Relaxed structures from a DFT study of these cases:
- bis(cyclopentadienyl)dimethylhafnium adsorbed on bare C54-TiSi2(001)
- the reaction HfCp2Me2 → Hf(C5H5)Me2* + C5H5* (HfCp2Me2 = bis(cyclopentadienyl)dimethylhafnium) on bare C54-TiSi2(001)
- the reaction HfCp2Me2 → C12H15Hf* + H* (by C-H scission; HfCp2Me2 = bis(cyclopentadienyl)dimethylhafnium) on bare C54-TiSi2(001)
- the reaction HfCp2Me2 → Hf(C5H5)2Me* + Me* (with further changes of bonds; HfCp2Me2 = bis(cyclopentadienyl)dimethylhafnium) on bare C54-TiSi2(001)

They can include metastable forms and reference structures, such as a clean host or a free molecule. Learned potentials proposed many of the starting structures, and made any amorphous part.

A slab (C12H16HfSi64Ti32), relaxed in r2SCAN+rVV10 with the first 48 atoms held:
125
Lattice="12.5473 0 0 -1.763 12.492 0 0 0 27.5" pbc="T T F"
Si 4.962 0.254 6
Ti 2.242 0.781 6
Si 12.07 1.307 6
Si 9.447 1.816 6
Ti 6.727 2.342 6
Si 4.008 2.869 6
Si 1.384 3.377 6
Ti 11.212 3.904 6
Si 8.493 4.43 6
Si 5.869 4.939 6
Ti 3.15 5.465 6
Si 0.43 5.992 6
Si 10.354 6.5 6
Ti 7.634 7.027 6
Si 4.915 7.553 6
Si 2.292 8.062 6
Ti -0.428 8.588 6
Si 9.4 9.115 6
Si 6.776 9.623 6
Ti 4.057 10.15 6
Si 1.338 10.676 6
Si -1.286 11.184 6
Ti 8.542 11.711 6
Si 5.822 12.238 6
Ti 0 0 8.127
Si 9.828 0.527 8.127
Si 7.204 1.035 8.127
Ti 4.485 1.562 8.127
Si 1.765 2.088 8.127
Si 11.689 2.596 8.127
Ti 8.97 3.123 8.127
Si 6.25 3.65 8.127
Si 3.627 4.158 8.127
Ti 0.907 4.684 8.127
Si 10.735 5.211 8.127
Si 8.112 5.719 8.127
Ti 5.392 6.246 8.127
Si 2.673 6.773 8.127
Si 0.049 7.281 8.127
Ti 9.877 7.808 8.127
Si 7.158 8.334 8.127
Si 4.534 8.842 8.127
Ti 1.814 9.369 8.127
Si -0.905 9.896 8.127
Si 9.019 10.404 8.127
Ti 6.299 10.93 8.127
Si 3.58 11.457 8.127
Si 0.956 11.965 8.127
Ti 6.273 0.002 10.248
Ti 2.696 3.121 10.248
Si 9.867 4.211 10.231
Ti -0.873 6.248 10.245
Ti 8.079 9.367 10.246
Si 9.887 11.404 10.231
Si 3.532 0.58 10.286
Si 0.906 1.079 10.282
Ti 10.759 1.561 10.339
Si 8.063 2.045 10.281
Si 5.438 2.543 10.287
Si -0.031 3.687 10.329
Ti 7.177 4.687 10.331
Si 4.48 5.178 10.26
Si 1.858 5.667 10.291
Si 8.929 6.826 10.28
Si 6.302 7.312 10.264
Si 0.905 8.302 10.264
Si 10.825 8.789 10.28
Si 5.348 9.948 10.291
Si 2.726 10.438 10.26
Ti 0.03 10.928 10.331
Si 7.237 11.928 10.328
Ti 3.603 7.808 10.351
Si 10.265 3.133 12.307
Si 9.488 12.481 12.308
Si 7.72 3.224 12.381
Ti 5.043 3.865 12.387
Ti 9.339 5.516 12.38
Si 6.656 6.189 12.401
Si 4.142 6.282 12.397
Ti 1.445 6.982 12.383
Si 11.224 7.46 12.448
Si 8.53 8.154 12.448
Ti 5.762 8.632 12.383
Si 3.065 9.334 12.397
Si 0.551 9.425 12.4
Ti 10.415 10.097 12.379
Ti 2.163 11.751 12.387
Si -0.514 12.391 12.381
Ti 8.579 0.753 12.499
Si 5.806 1.188 12.455
Si 3.166 1.934 12.454
Ti 0.391 2.371 12.501
Si 2.279 4.314 12.464
Si -0.473 5.107 12.484
Si 7.677 10.509 12.484
Si 4.928 11.301 12.465
H -0.057 1.278 14.417
H 9.033 1.838 14.407
H 9.472 0.048 14.537
H 12.022 3.062 14.524
C 9.121 0.95 15.059
C -0.161 2.172 15.058
H 10.344 4.532 15.384
H 9.455 11.101 15.383
H 8.138 0.747 15.493
H 0.815 2.397 15.495
H 8.103 3.307 16.2
C 10.197 4.033 16.333
C 9.573 11.596 16.338
H -0.886 12.345 16.262
Hf 10.752 1.565 16.511
C 9.023 3.381 16.761
C 10.729 12.258 16.799
C 11.173 3.898 17.35
H -0.366 4.282 17.308
H 7.568 11.321 17.261
C 8.571 11.715 17.33
C 9.273 2.821 18.037
C 12.203 0.318 18.07
C 10.601 3.16 18.407
C 9.105 12.457 18.404
H 8.569 2.26 18.634
H 0.337 0.884 18.687
H 10.353 0.224 19.316
H 11.09 2.892 19.331

A slab (C12H16HfSi64Ti32), relaxed in r2SCAN+rVV10 with the first 48 atoms held:
125
Lattice="12.5473 0 0 -1.763 12.492 0 0 0 27.5" pbc="T T F"
Si 4.962 0.254 6
Ti 2.242 0.781 6
Si 12.07 1.307 6
Si 9.447 1.816 6
Ti 6.727 2.342 6
Si 4.008 2.869 6
Si 1.384 3.377 6
Ti 11.212 3.904 6
Si 8.493 4.43 6
Si 5.869 4.939 6
Ti 3.15 5.465 6
Si 0.43 5.992 6
Si 10.354 6.5 6
Ti 7.634 7.027 6
Si 4.915 7.553 6
Si 2.292 8.062 6
Ti -0.428 8.588 6
Si 9.4 9.115 6
Si 6.776 9.623 6
Ti 4.057 10.15 6
Si 1.338 10.676 6
Si -1.286 11.184 6
Ti 8.542 11.711 6
Si 5.822 12.238 6
Ti 0 0 8.127
Si 9.828 0.527 8.127
Si 7.204 1.035 8.127
Ti 4.485 1.562 8.127
Si 1.765 2.088 8.127
Si 11.689 2.596 8.127
Ti 8.97 3.123 8.127
Si 6.25 3.65 8.127
Si 3.627 4.158 8.127
Ti 0.907 4.684 8.127
Si 10.735 5.211 8.127
Si 8.112 5.719 8.127
Ti 5.392 6.246 8.127
Si 2.673 6.773 8.127
Si 0.049 7.281 8.127
Ti 9.877 7.808 8.127
Si 7.158 8.334 8.127
Si 4.534 8.842 8.127
Ti 1.814 9.369 8.127
Si -0.905 9.896 8.127
Si 9.019 10.404 8.127
Ti 6.299 10.93 8.127
Si 3.58 11.457 8.127
Si 0.956 11.965 8.127
Ti 6.272 0.001 10.247
Ti 2.698 3.121 10.248
Si 9.864 4.218 10.225
Ti -0.873 6.247 10.245
Ti 8.08 9.369 10.245
Si 9.885 11.407 10.235
Si 3.532 0.58 10.287
Si 0.907 1.077 10.283
Ti 10.759 1.561 10.341
Si 8.064 2.045 10.283
Si 5.439 2.543 10.288
Si -0.03 3.687 10.331
Ti 7.176 4.688 10.33
Si 4.481 5.177 10.26
Si 1.859 5.666 10.29
Si 8.928 6.827 10.281
Si 6.301 7.313 10.264
Si 0.904 8.302 10.264
Si 10.825 8.79 10.28
Si 5.348 9.95 10.29
Si 2.727 10.439 10.26
Ti 0.031 10.928 10.329
Si 7.238 11.927 10.329
Ti 3.603 7.808 10.352
Si 10.252 3.137 12.293
Si 9.503 12.488 12.318
Si 7.709 3.221 12.384
Ti 5.044 3.866 12.388
Ti 9.341 5.519 12.381
Si 6.661 6.192 12.4
Si 4.142 6.282 12.396
Ti 1.446 6.983 12.382
Si 11.229 7.46 12.448
Ti 5.762 8.635 12.382
Si 3.061 9.334 12.397
Si 0.546 9.425 12.4
Ti 10.414 10.094 12.38
Ti 2.163 11.752 12.388
Si -0.512 12.386 12.381
Ti 8.585 0.752 12.499
Si 5.811 1.184 12.458
Si 3.159 1.939 12.459
Ti 0.386 2.366 12.501
Si 2.276 4.314 12.464
Si -0.467 5.106 12.484
Si 8.524 8.156 12.45
Si 7.682 10.513 12.481
Si 4.931 11.301 12.463
H 9.293 1.783 14.331
H 11.708 2.72 14.334
H 0.234 1.256 14.622
H 7.667 12.461 14.635
C 9.167 0.949 15.051
C -0.2 2.167 15.052
H 8.129 0.948 15.394
H 0.588 2.838 15.4
H 9.997 11.286 15.448
H 8.503 3.662 15.637
H 11 4.634 15.613
C 9.218 3.594 16.445
C 10.532 4.104 16.431
C 9.855 11.719 16.429
Hf 10.743 1.593 16.549
H 1.031 0.2 16.827
H 7.751 11.176 16.896
C 8.665 11.672 17.188
C -1.738 12.471 17.15
C 9.007 2.959 17.695
C 11.139 3.786 17.672
H 8.1 2.461 18.008
H -0.399 4.034 17.965
C 11.966 0.421 18.347
C 8.871 12.415 18.37
C 10.188 3.099 18.459
H -0.112 1.017 19.115
H 9.912 0.076 19.158
H 10.342 2.729 19.461

A slab (C12H16HfSi64Ti32), relaxed in r2SCAN+rVV10 with the first 48 atoms held:
125
Lattice="12.5473 0 0 -1.763 12.492 0 0 0 27.5" pbc="T T F"
Si 4.962 0.254 6
Ti 2.242 0.781 6
Si 12.07 1.307 6
Si 9.447 1.816 6
Ti 6.727 2.342 6
Si 4.008 2.869 6
Si 1.384 3.377 6
Ti 11.212 3.904 6
Si 8.493 4.43 6
Si 5.869 4.939 6
Ti 3.15 5.465 6
Si 0.43 5.992 6
Si 10.354 6.5 6
Ti 7.634 7.027 6
Si 4.915 7.553 6
Si 2.292 8.062 6
Ti -0.428 8.588 6
Si 9.4 9.115 6
Si 6.776 9.623 6
Ti 4.057 10.15 6
Si 1.338 10.676 6
Si -1.286 11.184 6
Ti 8.542 11.711 6
Si 5.822 12.238 6
Ti 0 0 8.127
Si 9.828 0.527 8.127
Si 7.204 1.035 8.127
Ti 4.485 1.562 8.127
Si 1.765 2.088 8.127
Si 11.689 2.596 8.127
Ti 8.97 3.123 8.127
Si 6.25 3.65 8.127
Si 3.627 4.158 8.127
Ti 0.907 4.684 8.127
Si 10.735 5.211 8.127
Si 8.112 5.719 8.127
Ti 5.392 6.246 8.127
Si 2.673 6.773 8.127
Si 0.049 7.281 8.127
Ti 9.877 7.808 8.127
Si 7.158 8.334 8.127
Si 4.534 8.842 8.127
Ti 1.814 9.369 8.127
Si -0.905 9.896 8.127
Si 9.019 10.404 8.127
Ti 6.299 10.93 8.127
Si 3.58 11.457 8.127
Si 0.956 11.965 8.127
Si 8.04 2.081 10.242
Si 9.904 4.166 10.242
Ti 11.662 6.248 10.243
Si 6.311 7.301 10.249
Ti 3.598 7.82 10.245
Si 5.36 9.886 10.246
Si 9.896 11.412 10.24
Si 3.551 0.544 10.337
Si 0.934 1.054 10.295
Ti 10.757 1.544 10.339
Si 5.394 2.631 10.299
Ti 2.689 3.132 10.292
Ti 7.191 4.684 10.34
Si 4.442 5.227 10.341
Si 1.853 5.705 10.304
Si 8.932 6.792 10.261
Si 0.879 8.344 10.264
Si 10.827 8.802 10.27
Ti 8.101 9.359 10.27
Si 2.748 10.409 10.321
Ti 0.025 10.928 10.252
Si 7.247 11.922 10.258
Ti 4.524 12.485 10.279
Si -0.01 3.673 10.368
Ti 8.548 0.748 12.333
Si 5.759 1.377 12.333
Si 6.626 6.172 12.345
Si 5.034 11.078 12.332
Si -0.42 12.274 12.331
Si 9.464 12.479 12.345
Si 10.338 3.079 12.361
Si 7.793 3.197 12.362
Ti 9.372 5.473 12.36
Si 3.999 6.585 12.429
Ti 1.359 7.066 12.404
Si 11.188 7.497 12.404
Si 8.605 8.025 12.393
Ti 5.849 8.606 12.402
Si 3.155 9.092 12.409
Si 0.551 9.601 12.356
Ti 10.375 10.095 12.385
Si 7.603 10.685 12.413
Si 3.141 1.858 12.496
Si 2.213 4.41 12.493
Si -0.421 5.112 12.484
Ti 0.498 2.321 12.602
Ti 4.892 3.879 12.606
Ti 2.281 11.74 12.588
H 0.161 1.125 14.407
H 5.742 3.073 14.407
H 5.373 4.823 14.584
H 2.274 10.677 14.674
C 0.491 2.092 14.833
C 4.996 3.802 14.787
H 1.852 6.448 14.819
Hf 2.62 3.304 14.894
C 2.33 11.728 14.966
H 12.137 2.644 15.11
H 4.523 12.036 15.336
H 0.186 12.176 15.267
C 1.218 12.475 15.386
C 3.509 12.388 15.463
H -0.093 4.794 15.644
C 1.945 5.657 15.55
H 0.942 1.761 15.777
H 5.079 3.694 15.865
C 0.919 4.808 16.016
C 4.879 1.022 16.149
C 3.445 1.137 16.077
H 4.065 5.88 16.154
C 3.119 5.38 16.279
H 5.542 1.703 16.661
H 2.857 1.604 16.866
C 1.463 4 17.04
C 2.825 4.345 17.197
H 0.931 3.246 17.601
H 3.515 3.902 17.901

A slab (C12H16HfSi64Ti32), relaxed in r2SCAN+rVV10 with the first 48 atoms held:
125
Lattice="12.5473 0 0 -1.763 12.492 0 0 0 27.5" pbc="T T F"
Si 4.962 0.254 6
Ti 2.242 0.781 6
Si 12.07 1.307 6
Si 9.447 1.816 6
Ti 6.727 2.342 6
Si 4.008 2.869 6
Si 1.384 3.377 6
Ti 11.212 3.904 6
Si 8.493 4.43 6
Si 5.869 4.939 6
Ti 3.15 5.465 6
Si 0.43 5.992 6
Si 10.354 6.5 6
Ti 7.634 7.027 6
Si 4.915 7.553 6
Si 2.292 8.062 6
Ti -0.428 8.588 6
Si 9.4 9.115 6
Si 6.776 9.623 6
Ti 4.057 10.15 6
Si 1.338 10.676 6
Si -1.286 11.184 6
Ti 8.542 11.711 6
Si 5.822 12.238 6
Ti 0 0 8.127
Si 9.828 0.527 8.127
Si 7.204 1.035 8.127
Ti 4.485 1.562 8.127
Si 1.765 2.088 8.127
Si 11.689 2.596 8.127
Ti 8.97 3.123 8.127
Si 6.25 3.65 8.127
Si 3.627 4.158 8.127
Ti 0.907 4.684 8.127
Si 10.735 5.211 8.127
Si 8.112 5.719 8.127
Ti 5.392 6.246 8.127
Si 2.673 6.773 8.127
Si 0.049 7.281 8.127
Ti 9.877 7.808 8.127
Si 7.158 8.334 8.127
Si 4.534 8.842 8.127
Ti 1.814 9.369 8.127
Si -0.905 9.896 8.127
Si 9.019 10.404 8.127
Ti 6.299 10.93 8.127
Si 3.58 11.457 8.127
Si 0.956 11.965 8.127
Si 0.926 1.043 10.248
Si 8.052 2.072 10.248
Ti 11.649 6.253 10.245
Ti 8.099 9.368 10.244
Si 9.882 11.413 10.25
Ti 4.534 12.485 10.238
Si 3.56 0.522 10.317
Si 5.423 2.559 10.332
Ti 2.684 3.122 10.288
Si -0.039 3.718 10.275
Si 9.866 4.204 10.251
Ti 7.182 4.686 10.331
Si 4.477 5.173 10.31
Si 1.849 5.709 10.258
Si 8.92 6.824 10.276
Si 6.294 7.314 10.257
Ti 3.603 7.808 10.3
Si 0.905 8.308 10.253
Si 10.828 8.797 10.275
Si 5.35 9.926 10.277
Si 2.737 10.442 10.313
Ti 0.014 10.929 10.327
Si 7.248 11.902 10.282
Ti 10.762 1.564 10.353
Ti 8.643 0.765 12.35
Ti 0.322 2.36 12.324
Si 2.068 4.482 12.347
Si 5.949 1.222 12.43
Si 3.108 1.762 12.402
Si 10.267 3.131 12.399
Si 7.754 3.205 12.357
Ti 9.338 5.53 12.373
Si 6.656 6.195 12.368
Si 4.109 6.392 12.399
Ti 1.42 7.015 12.403
Ti 5.771 8.619 12.406
Si 3.095 9.204 12.401
Si 0.553 9.438 12.355
Ti 10.409 10.088 12.371
Si 5.072 11.235 12.378
Si -0.574 12.412 12.366
Si 9.472 12.483 12.399
Ti 4.912 3.806 12.545
Si -0.492 5.078 12.492
Si 11.239 7.438 12.456
Si 8.502 8.185 12.458
Si 7.665 10.544 12.48
Ti 2.317 11.788 12.574
H 5.949 3.876 14.332
H 1.185 11.611 14.29
H 4.195 4.391 14.388
H 2.951 11.203 14.494
H 1.478 2.718 14.557
C 4.966 3.727 14.842
C 2.115 11.839 14.863
H 5.23 12.297 14.983
H 7.422 2.428 15.281
C 1.916 2.381 15.486
H 1.434 0.218 15.571
Hf 4.37 1.557 15.571
C 6.648 0.416 15.803
H 5.154 4.246 15.785
H 1.874 11.359 15.814
C 1.898 1.081 16.024
C 6.869 1.795 15.96
H 2.758 4.287 16.254
C 2.603 3.228 16.384
C 4.11 12.46 16.901
H 3.786 11.445 17.072
C 6.225 2.208 17.153
C 2.592 1.114 17.255
C 3.014 2.45 17.482
H 6.215 3.209 17.557
C 5.636 1.068 17.743
H 2.747 0.275 17.915
H 3.547 2.814 18.346
H 5.085 1.045 18.67

A slab (C12H16HfSi64Ti32), relaxed in r2SCAN+rVV10 with the first 48 atoms held:
125
Lattice="12.5473 0 0 -1.763 12.492 0 0 0 27.5" pbc="T T F"
Si 4.962 0.254 6
Ti 2.242 0.781 6
Si 12.07 1.307 6
Si 9.447 1.816 6
Ti 6.727 2.342 6
Si 4.008 2.869 6
Si 1.384 3.377 6
Ti 11.212 3.904 6
Si 8.493 4.43 6
Si 5.869 4.939 6
Ti 3.15 5.465 6
Si 0.43 5.992 6
Si 10.354 6.5 6
Ti 7.634 7.027 6
Si 4.915 7.553 6
Si 2.292 8.062 6
Ti -0.428 8.588 6
Si 9.4 9.115 6
Si 6.776 9.623 6
Ti 4.057 10.15 6
Si 1.338 10.676 6
Si -1.286 11.184 6
Ti 8.542 11.711 6
Si 5.822 12.238 6
Ti 0 0 8.127
Si 9.828 0.527 8.127
Si 7.204 1.035 8.127
Ti 4.485 1.562 8.127
Si 1.765 2.088 8.127
Si 11.689 2.596 8.127
Ti 8.97 3.123 8.127
Si 6.25 3.65 8.127
Si 3.627 4.158 8.127
Ti 0.907 4.684 8.127
Si 10.735 5.211 8.127
Si 8.112 5.719 8.127
Ti 5.392 6.246 8.127
Si 2.673 6.773 8.127
Si 0.049 7.281 8.127
Ti 9.877 7.808 8.127
Si 7.158 8.334 8.127
Si 4.534 8.842 8.127
Ti 1.814 9.369 8.127
Si -0.905 9.896 8.127
Si 9.019 10.404 8.127
Ti 6.299 10.93 8.127
Si 3.58 11.457 8.127
Si 0.956 11.965 8.127
Ti 10.761 1.555 10.244
Si -0.022 3.626 10.25
Si 1.837 5.743 10.25
Ti 3.6 7.814 10.244
Ti 0.026 10.93 10.25
Si 3.58 0.495 10.252
Si 0.947 0.989 10.283
Si 8.025 2.122 10.278
Si 5.393 2.642 10.292
Ti 2.681 3.122 10.342
Si 9.904 4.128 10.344
Ti 7.181 4.685 10.279
Si 4.458 5.24 10.344
Ti -0.867 6.247 10.341
Si 8.969 6.726 10.291
Si 6.336 7.247 10.278
Si 0.868 8.379 10.284
Si 10.782 8.873 10.253
Ti 8.094 9.372 10.302
Si 5.376 9.882 10.254
Si 2.761 10.366 10.285
Si 9.839 11.495 10.285
Si 7.222 11.979 10.254
Ti 4.505 12.489 10.301
Si 11.198 0.322 12.433
Ti 8.458 0.79 12.375
Si 5.783 1.436 12.362
Si 3.194 1.601 12.362
Ti 0.5 2.304 12.375
Si 7.637 3.381 12.427
Si 2.193 4.631 12.366
Si -0.383 4.736 12.366
Si 6.724 5.989 12.425
Ti 1.314 7.063 12.376
Si 11.171 7.769 12.363
Si 8.58 7.932 12.362
Ti 5.904 8.579 12.374
Si 3.164 9.045 12.433
Si 0.51 9.724 12.449
Ti 10.253 10.175 12.397
Si 7.564 10.819 12.377
Si 5.034 11.043 12.377
Ti 2.346 11.686 12.398
Si -0.458 12.137 12.449
Si 10.306 2.709 12.453
Si 4.055 6.658 12.452
Ti 5.01 3.978 12.594
Ti 9.354 5.392 12.593
H 4.836 2.998 14.45
H 10.038 4.622 14.361
H 4.322 4.745 14.363
H 9.521 6.368 14.451
H 7.447 1.553 14.719
H 6.935 7.811 14.73
C 4.987 4.014 14.88
C 9.373 5.352 14.881
H 9.746 2.733 15.473
H 4.626 6.64 15.461
C 7.616 2.146 15.607
Hf 7.181 4.681 15.568
C 6.757 7.217 15.615
H 4.471 3.929 15.839
H 9.892 5.435 15.839
C 8.813 2.763 16.014
C 5.554 6.604 16.011
H 5.616 2.035 16.573
C 6.629 2.401 16.59
C 7.735 6.954 16.605
H 8.75 7.315 16.598
C 8.567 3.424 17.237
C 5.788 5.937 17.233
C 7.218 3.182 17.6
C 7.134 6.173 17.608
H 9.287 3.991 17.807
H 5.06 5.372 17.795
H 6.728 3.529 18.496
H 7.616 5.82 18.506

A slab (C12H16HfSi64Ti32), relaxed in r2SCAN+rVV10 with the first 48 atoms held:
125
Lattice="12.5473 0 0 -1.763 12.492 0 0 0 27.5" pbc="T T F"
Si 4.962 0.254 6
Ti 2.242 0.781 6
Si 12.07 1.307 6
Si 9.447 1.816 6
Ti 6.727 2.342 6
Si 4.008 2.869 6
Si 1.384 3.377 6
Ti 11.212 3.904 6
Si 8.493 4.43 6
Si 5.869 4.939 6
Ti 3.15 5.465 6
Si 0.43 5.992 6
Si 10.354 6.5 6
Ti 7.634 7.027 6
Si 4.915 7.553 6
Si 2.292 8.062 6
Ti -0.428 8.588 6
Si 9.4 9.115 6
Si 6.776 9.623 6
Ti 4.057 10.15 6
Si 1.338 10.676 6
Si -1.286 11.184 6
Ti 8.542 11.711 6
Si 5.822 12.238 6
Ti 0 0 8.127
Si 9.828 0.527 8.127
Si 7.204 1.035 8.127
Ti 4.485 1.562 8.127
Si 1.765 2.088 8.127
Si 11.689 2.596 8.127
Ti 8.97 3.123 8.127
Si 6.25 3.65 8.127
Si 3.627 4.158 8.127
Ti 0.907 4.684 8.127
Si 10.735 5.211 8.127
Si 8.112 5.719 8.127
Ti 5.392 6.246 8.127
Si 2.673 6.773 8.127
Si 0.049 7.281 8.127
Ti 9.877 7.808 8.127
Si 7.158 8.334 8.127
Si 4.534 8.842 8.127
Ti 1.814 9.369 8.127
Si -0.905 9.896 8.127
Si 9.019 10.404 8.127
Ti 6.299 10.93 8.127
Si 3.58 11.457 8.127
Si 0.956 11.965 8.127
Si 0.919 1.042 10.243
Si 9.867 4.186 10.249
Ti 11.648 6.248 10.244
Si 6.296 7.323 10.24
Ti 8.099 9.368 10.235
Si 9.866 11.421 10.239
Ti 6.266 0.005 10.296
Ti 10.769 1.564 10.335
Si 8.071 2.032 10.253
Si 5.414 2.587 10.348
Ti 2.681 3.125 10.28
Si -0.037 3.709 10.27
Ti 7.189 4.693 10.312
Si 4.465 5.204 10.3
Si 1.85 5.695 10.267
Si 8.928 6.82 10.278
Ti 3.6 7.806 10.275
Si 0.9 8.299 10.252
Si 10.828 8.8 10.282
Si 5.354 9.921 10.254
Si 2.737 10.417 10.311
Ti 0.017 10.928 10.332
Si 7.222 11.929 10.322
Si 3.559 0.546 10.351
Si 11.254 0.032 12.346
Ti 0.334 2.354 12.331
Si 7.731 3.188 12.298
Si 6.704 6.221 12.326
Si 5.103 11.139 12.346
Si 10.271 3.103 12.38
Si 2.127 4.45 12.364
Ti 9.361 5.512 12.366
Si 4.119 6.464 12.392
Ti 1.406 6.995 12.407
Si 11.224 7.447 12.447
Si 8.53 8.159 12.438
Ti 5.811 8.628 12.392
Si 3.117 9.138 12.387
Si 0.522 9.414 12.352
Ti 10.382 10.106 12.376
Si 7.675 10.554 12.436
Si -0.54 12.421 12.369
Ti 8.576 0.763 12.545
Si 5.836 1.326 12.481
Si 3.079 1.888 12.471
Si -0.46 5.034 12.452
Ti 4.965 3.899 12.556
Ti 2.288 11.744 12.576
H 6.245 4.202 14.296
H 3.142 11.055 14.415
H 1.369 11.209 14.614
H 9.616 0.942 14.69
Hf 4.277 1.655 14.823
H 1.066 2.273 14.823
C 5.295 3.864 14.758
C 2.332 11.733 14.755
H 4.686 4.759 14.931
C 8.577 0.741 14.96
H 7.818 2.799 15.213
C 7.661 1.737 15.332
H 6.81 11.025 15.358
C 1.881 2.169 15.526
C 6.316 11.98 15.463
H 5.632 3.542 15.748
H 2.62 4.252 15.722
H 2.477 11.754 15.833
H 1.81 0.006 16.014
C 6.561 1.122 15.992
C 2.673 3.221 16.034
C 5.12 12.213 16.099
C 2.247 0.977 16.183
H 4.522 11.461 16.592
H 6.002 1.647 16.765
C 3.524 2.678 17.024
C 3.269 1.292 17.112
H 4.244 3.23 17.61
H 3.761 0.598 17.779

A slab (C12H16HfSi64Ti32), relaxed in r2SCAN+rVV10 with the first 48 atoms held:
125
Lattice="12.5473 0 0 -1.763 12.492 0 0 0 27.5" pbc="T T F"
Si 4.962 0.254 6
Ti 2.242 0.781 6
Si 12.07 1.307 6
Si 9.447 1.816 6
Ti 6.727 2.342 6
Si 4.008 2.869 6
Si 1.384 3.377 6
Ti 11.212 3.904 6
Si 8.493 4.43 6
Si 5.869 4.939 6
Ti 3.15 5.465 6
Si 0.43 5.992 6
Si 10.354 6.5 6
Ti 7.634 7.027 6
Si 4.915 7.553 6
Si 2.292 8.062 6
Ti -0.428 8.588 6
Si 9.4 9.115 6
Si 6.776 9.623 6
Ti 4.057 10.15 6
Si 1.338 10.676 6
Si -1.286 11.184 6
Ti 8.542 11.711 6
Si 5.822 12.238 6
Ti 0 0 8.127
Si 9.828 0.527 8.127
Si 7.204 1.035 8.127
Ti 4.485 1.562 8.127
Si 1.765 2.088 8.127
Si 11.689 2.596 8.127
Ti 8.97 3.123 8.127
Si 6.25 3.65 8.127
Si 3.627 4.158 8.127
Ti 0.907 4.684 8.127
Si 10.735 5.211 8.127
Si 8.112 5.719 8.127
Ti 5.392 6.246 8.127
Si 2.673 6.773 8.127
Si 0.049 7.281 8.127
Ti 9.877 7.808 8.127
Si 7.158 8.334 8.127
Si 4.534 8.842 8.127
Ti 1.814 9.369 8.127
Si -0.905 9.896 8.127
Si 9.019 10.404 8.127
Ti 6.299 10.93 8.127
Si 3.58 11.457 8.127
Si 0.956 11.965 8.127
Si 3.628 0.454 10.211
Ti 2.642 3.198 10.199
Si 9.862 4.221 10.246
Ti 7.198 4.67 10.237
Si 1.832 5.769 10.246
Ti 11.655 6.271 10.247
Ti 8.097 9.344 10.226
Si 0.907 1.045 10.323
Si 5.402 2.624 10.261
Si -0.057 3.712 10.316
Si 4.444 5.187 10.301
Si 8.916 6.8 10.283
Si 6.34 7.223 10.285
Ti 3.615 7.799 10.308
Si 0.882 8.337 10.26
Si 10.825 8.812 10.271
Si 5.403 9.848 10.261
Si 2.745 10.403 10.301
Ti 0.019 10.943 10.327
Si 9.851 11.438 10.257
Ti 4.537 12.464 10.302
Ti 10.755 1.568 10.36
Si 8.053 2.072 10.426
Si 7.233 11.946 10.369
Si 3.105 1.781 12.076
Si 5.911 1.447 12.303
Si 2.093 4.555 12.302
Si 11.242 0.028 12.379
Ti 0.493 2.428 12.446
Si 10.34 3.164 12.35
Ti 9.321 5.522 12.425
Si 6.591 5.854 12.409
Si 4.086 6.363 12.416
Ti 1.395 7.061 12.411
Si 11.167 7.502 12.433
Si 8.581 8.174 12.437
Ti 5.848 8.488 12.396
Si 3.131 9.239 12.409
Si 0.583 9.519 12.368
Ti 10.411 10.121 12.367
Si 7.701 10.503 12.446
Si 5.101 10.984 12.358
Si 7.585 3.525 12.487
Si -0.49 5.143 12.525
Ti 2.243 11.816 12.479
Si -0.444 12.375 12.51
Ti 4.792 3.759 12.559
Ti 8.519 0.554 12.904
H 2.856 11.283 14.382
Hf 2.771 1.437 14.517
H -0.333 2.489 14.467
H 5.344 3.56 14.554
C 4.335 3.223 14.903
C 9.689 0.773 14.998
C 7.427 1.116 14.982
H 6.468 1.604 15.019
C 8.684 1.766 14.981
H 8.843 2.831 15.014
C 7.289 11.999 15.02
C 2.278 12.058 14.95
C 5.891 12.21 15.008
H 10.744 0.952 15.092
C 0.514 2.153 15.092
H 7.784 11.044 15.101
H 5.135 11.446 15.096
H 3.869 4.108 15.341
H -1.591 12.439 15.317
H 1.632 11.431 15.576
H 3.055 12.467 15.611
C 0.675 0.842 15.652
H 1.429 4.094 15.673
H 4.661 2.611 15.763
C 1.331 3.034 15.854
C 1.617 0.926 16.698
C 2.021 2.28 16.82
H 1.962 0.104 17.306
H 2.746 2.664 17.523
